Relaxed structures from a DFT study of Si3Ge (P-4m2) with Al on 0.694% of the Si sites (2.5×10²⁰ cm⁻³); ordered alloy, periodic array of neutral dopants, site beside 2 Si and 2 Ge, at the undoped r2SCAN lattice

They can include metastable forms, forms that only their symmetry keeps from distorting, and reference structures, such as a clean host or a free molecule. Many lattices were held, and may come from another functional.

A doped cell (1 Al, 48 Ge and 143 Si atoms), relaxed in r2SCAN on the undoped crystal's lattice:
192
Lattice="15.5421 0 0 0 15.5421 0 0 0 16.4779" pbc="T T T"
Ge 3.877 0.004 0.001
Ge 11.665 0.004 0.001
Ge 3.877 3.881 0.001
Ge 11.665 3.881 0.001
Ge 0 7.776 0.002
Ge 3.884 7.769 0.002
Ge 7.771 7.769 0.001
Ge 11.658 7.769 0.002
Ge 0 11.651 0.002
Ge 3.884 11.659 0.002
Ge 7.771 11.658 0.001
Ge 11.658 11.659 0.002
Al 0 1.943 1.411
Si 3.899 1.943 1.415
Si 7.771 1.943 1.405
Si 11.643 1.943 1.415
Si 0 5.828 1.384
Si 3.882 5.824 1.402
Si 7.771 5.826 1.403
Si 11.66 5.824 1.402
Si 0 9.714 1.4
Si 3.884 9.714 1.402
Si 7.771 9.714 1.402
Si 11.659 9.714 1.402
Si 0 13.599 1.384
Si 3.882 13.603 1.402
Si 7.771 13.602 1.403
Si 11.66 13.603 1.402
Si 5.838 1.943 2.743
Si 9.704 1.943 2.743
Si 1.938 5.82 2.743
Si 5.826 5.826 2.744
Si 9.716 5.826 2.744
Si 13.604 5.82 2.743
Si 1.941 9.714 2.747
Si 5.827 9.714 2.745
Si 9.715 9.714 2.745
Si 13.601 9.714 2.747
Si 1.938 13.608 2.743
Si 5.826 13.601 2.744
Si 9.716 13.601 2.744
Si 13.604 13.608 2.743
Si 1.996 1.943 2.781
Si 13.546 1.943 2.781
Si 1.964 0.003 4.102
Si 5.826 0 4.091
Si 9.716 0 4.091
Si 13.578 0.003 4.102
Si 1.964 3.882 4.102
Si 5.826 3.885 4.091
Si 9.716 3.885 4.091
Si 13.578 3.882 4.102
Si 1.943 7.765 4.085
Si 5.826 7.769 4.087
Si 9.716 7.769 4.087
Si 13.599 7.765 4.085
Si 1.943 11.663 4.085
Si 5.826 11.658 4.087
Si 9.716 11.658 4.087
Si 13.599 11.663 4.085
Ge 0 0.002 5.482
Ge 0 3.884 5.482
Ge 3.893 3.899 5.511
Ge 7.771 3.888 5.49
Ge 11.649 3.899 5.511
Ge 0 7.769 5.488
Ge 3.884 7.769 5.492
Ge 7.771 7.769 5.485
Ge 11.658 7.769 5.492
Ge 0 11.659 5.488
Ge 3.884 11.659 5.492
Ge 7.771 11.659 5.485
Ge 11.658 11.659 5.492
Ge 3.893 15.529 5.511
Ge 7.771 15.54 5.49
Ge 11.649 15.529 5.511
Si 0 1.943 6.891
Si 3.888 1.943 6.899
Si 7.771 1.943 6.891
Si 11.654 1.943 6.899
Si 0 5.825 6.892
Si 3.894 5.836 6.909
Si 7.771 5.83 6.895
Si 11.648 5.836 6.909
Si 0 9.714 6.889
Si 3.886 9.714 6.892
Si 7.771 9.714 6.883
Si 11.656 9.714 6.892
Si 0 13.603 6.892
Si 3.894 13.592 6.909
Si 7.771 13.597 6.895
Si 11.648 13.592 6.909
Si 1.941 1.943 8.239
Si 5.832 1.943 8.24
Si 9.71 1.943 8.24
Si 13.601 1.943 8.239
Si 1.942 5.83 8.239
Si 5.835 5.834 8.248
Si 9.707 5.834 8.248
Si 13.6 5.83 8.239
Si 1.942 9.714 8.234
Si 5.834 9.714 8.231
Si 9.708 9.714 8.231
Si 13.6 9.714 8.234
Si 1.942 13.598 8.239
Si 5.835 13.593 8.248
Si 9.707 13.593 8.248
Si 13.6 13.598 8.239
Si 1.942 0 9.583
Si 5.832 0 9.584
Si 9.71 0 9.584
Si 13.6 0 9.583
Si 1.942 3.886 9.583
Si 5.832 3.886 9.584
Si 9.71 3.886 9.584
Si 13.6 3.886 9.583
Si 1.94 7.773 9.582
Si 5.838 7.779 9.583
Si 9.704 7.779 9.583
Si 13.602 7.773 9.582
Si 5.838 11.649 9.583
Si 9.704 11.649 9.583
Si 1.94 11.654 9.582
Si 13.602 11.654 9.582
Ge 0 0.001 10.989
Ge 3.887 0 10.984
Ge 7.771 0 10.993
Ge 11.655 0 10.984
Ge 0 3.885 10.989
Ge 3.887 3.886 10.984
Ge 7.771 3.885 10.993
Ge 11.655 3.886 10.984
Ge 0 7.773 10.989
Ge 3.89 7.776 10.975
Ge 7.771 7.776 10.997
Ge 11.652 7.776 10.975
Ge 0 11.655 10.989
Ge 3.89 11.651 10.975
Ge 7.771 11.652 10.997
Ge 11.652 11.651 10.975
Si 0 1.943 12.394
Si 3.883 1.943 12.389
Si 7.771 1.943 12.395
Si 11.659 1.943 12.389
Si 0 5.829 12.39
Si 3.891 5.837 12.376
Si 7.771 5.829 12.394
Si 11.651 5.837 12.376
Si 0 9.714 12.395
Si 3.886 9.714 12.385
Si 7.771 9.714 12.401
Si 11.656 9.714 12.385
Si 0 13.598 12.39
Si 3.891 13.591 12.376
Si 7.771 13.598 12.394
Si 11.651 13.591 12.376
Si 1.943 1.943 13.737
Si 5.826 1.943 13.735
Si 9.716 1.943 13.735
Si 13.599 1.943 13.737
Si 1.955 5.834 13.718
Si 5.825 5.828 13.731
Si 9.717 5.828 13.731
Si 13.587 5.834 13.718
Si 1.946 9.714 13.733
Si 5.825 9.714 13.736
Si 9.717 9.714 13.736
Si 13.596 9.714 13.733
Si 1.955 13.593 13.718
Si 5.825 13.599 13.731
Si 9.717 13.599 13.731
Si 13.587 13.593 13.718
Si 5.823 -0.001 15.078
Si 9.72 -0.001 15.078
Si 1.937 3.903 15.064
Si 5.823 3.886 15.078
Si 9.72 3.886 15.078
Si 13.605 3.903 15.064
Si 1.943 7.77 15.075
Si 5.827 7.77 15.077
Si 9.716 7.77 15.077
Si 13.599 7.77 15.075
Si 1.943 11.657 15.075
Si 5.827 11.658 15.077
Si 9.716 11.658 15.077
Si 13.599 11.657 15.075
Si 1.937 15.525 15.064
Si 13.605 15.525 15.064
Ge 0 3.908 16.449
Ge 0 15.52 16.449
Ge 7.771 0.002 16.476
Ge 7.771 3.883 16.476

A doped cell (1 Al, 48 Ge and 143 Si atoms), relaxed in r2SCAN on the undoped crystal's lattice:
192
Lattice="15.5421 0 0 0 15.5421 0 0 0 16.4779" pbc="T T T"
Ge 7.77 0.001 0
Ge 11.658 0.001 0
Ge 7.77 3.885 0
Ge 11.658 3.885 0
Ge -0.001 7.766 0.003
Ge 3.886 7.766 0.003
Ge 7.77 7.769 0.003
Ge 11.658 7.769 0.003
Ge -0.001 11.662 0.003
Ge 3.886 11.662 0.003
Ge 7.77 11.658 0.003
Ge 11.658 11.658 0.003
Si 3.933 1.943 1.372
Si 7.781 1.943 1.407
Si 11.646 1.943 1.407
Si 15.495 1.943 1.372
Si 0.004 5.821 1.405
Si 3.882 5.821 1.405
Si 7.769 5.826 1.405
Si 11.659 5.826 1.405
Si 0.002 9.714 1.401
Si 3.884 9.714 1.401
Si 7.77 9.714 1.404
Si 11.658 9.714 1.404
Si 0.004 13.607 1.405
Si 3.882 13.607 1.405
Si 7.769 13.601 1.405
Si 11.659 13.601 1.405
Al 1.943 1.943 2.746
Si 5.841 1.943 2.732
Si 9.714 1.943 2.745
Si 13.587 1.943 2.732
Si 5.825 5.825 2.746
Si 9.714 5.826 2.746
Si 13.602 5.825 2.746
Si 1.943 9.714 2.748
Si 5.826 9.714 2.747
Si 9.714 9.714 2.746
Si 13.602 9.714 2.747
Si 5.825 13.602 2.746
Si 9.714 13.602 2.746
Si 13.602 13.602 2.746
Si 1.943 5.841 2.761
Si 1.943 13.587 2.761
Si 5.821 0.004 4.088
Si 9.714 0.002 4.092
Si 13.607 0.004 4.088
Si 1.943 3.933 4.121
Si 5.821 3.882 4.088
Si 9.714 3.884 4.092
Si 13.607 3.882 4.088
Si 1.943 7.781 4.086
Si 5.826 7.769 4.088
Si 9.714 7.77 4.089
Si 13.601 7.769 4.088
Si 1.943 11.646 4.086
Si 5.826 11.659 4.088
Si 9.714 11.658 4.089
Si 13.601 11.659 4.088
Si 1.943 15.495 4.121
Ge 7.766 -0.001 5.489
Ge 11.662 -0.001 5.489
Ge 0.002 3.905 5.505
Ge 3.884 3.905 5.505
Ge 7.766 3.886 5.489
Ge 11.662 3.886 5.489
Ge 0.001 7.77 5.492
Ge 3.885 7.77 5.492
Ge 7.769 7.77 5.49
Ge 11.658 7.77 5.49
Ge 0.001 11.658 5.492
Ge 3.885 11.658 5.492
Ge 7.769 11.658 5.49
Ge 11.658 11.658 5.49
Ge 0.002 15.522 5.505
Ge 3.884 15.522 5.505
Si 0.001 1.943 6.888
Si 3.885 1.943 6.888
Si 7.769 1.943 6.892
Si 11.658 1.943 6.892
Si 3.897 5.836 6.911
Si 7.769 5.828 6.895
Si 11.659 5.828 6.895
Si 15.53 5.836 6.911
Si 3.888 9.714 6.894
Si 7.769 9.714 6.89
Si 11.659 9.714 6.89
Si 15.539 9.714 6.894
Si 3.897 13.592 6.911
Si 7.769 13.6 6.895
Si 11.659 13.6 6.895
Si 15.53 13.592 6.911
Si 1.943 1.943 8.235
Si 5.826 1.943 8.237
Si 9.714 1.943 8.235
Si 13.602 1.943 8.237
Si 1.943 5.83 8.241
Si 9.714 5.83 8.235
Si 1.943 9.714 8.235
Si 5.83 9.714 8.24
Si 9.714 9.714 8.227
Si 13.597 9.714 8.24
Si 1.943 13.597 8.241
Si 9.714 13.598 8.235
Si 5.835 5.837 8.251
Si 13.593 5.837 8.251
Si 5.835 13.591 8.251
Si 13.593 13.591 8.251
Si 1.943 0.001 9.582
Si 5.83 0 9.583
Si 9.714 0 9.578
Si 13.598 0 9.583
Si 1.943 3.885 9.582
Si 5.83 3.886 9.583
Si 9.714 3.885 9.578
Si 13.598 3.886 9.583
Si 1.943 7.774 9.583
Si 5.835 7.777 9.591
Si 9.714 7.776 9.574
Si 13.593 7.777 9.591
Si 1.943 11.654 9.583
Si 5.835 11.651 9.591
Si 9.714 11.651 9.574
Si 13.593 11.651 9.591
Ge 0 0 10.985
Ge 3.886 0 10.985
Ge 7.774 0 10.985
Ge 11.654 0 10.985
Ge 0 3.886 10.985
Ge 3.886 3.886 10.985
Ge 7.774 3.885 10.985
Ge 11.654 3.885 10.985
Ge 0 7.774 10.985
Ge 3.885 7.774 10.985
Ge 7.78 7.78 10.985
Ge 11.648 7.78 10.985
Ge 7.78 11.648 10.985
Ge 11.648 11.648 10.985
Ge 0 11.654 10.985
Ge 3.885 11.654 10.985
Si 0.001 1.943 12.389
Si 3.885 1.943 12.389
Si 7.774 1.943 12.388
Si 11.654 1.943 12.388
Si 0 5.83 12.387
Si 3.886 5.83 12.387
Si 7.777 5.835 12.379
Si 11.651 5.835 12.379
Si 0 9.714 12.392
Si 3.885 9.714 12.392
Si 7.776 9.714 12.397
Si 11.651 9.714 12.397
Si 0 13.598 12.387
Si 3.886 13.598 12.387
Si 7.777 13.593 12.379
Si 11.651 13.593 12.379
Si 1.943 1.943 13.736
Si 5.83 1.943 13.729
Si 9.714 1.943 13.736
Si 13.597 1.943 13.729
Si 1.943 5.826 13.734
Si 5.837 5.835 13.719
Si 9.714 5.83 13.731
Si 13.591 5.835 13.719
Si 1.943 9.714 13.736
Si 5.83 9.714 13.735
Si 9.714 9.714 13.743
Si 13.598 9.714 13.735
Si 1.943 13.602 13.734
Si 5.837 13.593 13.719
Si 9.714 13.597 13.731
Si 13.591 13.593 13.719
Si 1.943 0.001 15.082
Si 1.943 3.885 15.082
Si 5.836 3.897 15.059
Si 9.714 3.888 15.076
Si 13.592 3.897 15.059
Si 1.943 7.769 15.078
Si 5.828 7.769 15.075
Si 9.714 7.769 15.081
Si 13.6 7.769 15.075
Si 1.943 11.658 15.078
Si 5.828 11.659 15.075
Si 9.714 11.659 15.081
Si 13.6 11.659 15.075
Si 5.836 15.53 15.059
Si 9.714 15.539 15.076
Si 13.592 15.53 15.059
Ge 3.905 0.002 16.466
Ge 15.522 0.002 16.466
Ge 3.905 3.884 16.466
Ge 15.522 3.884 16.466
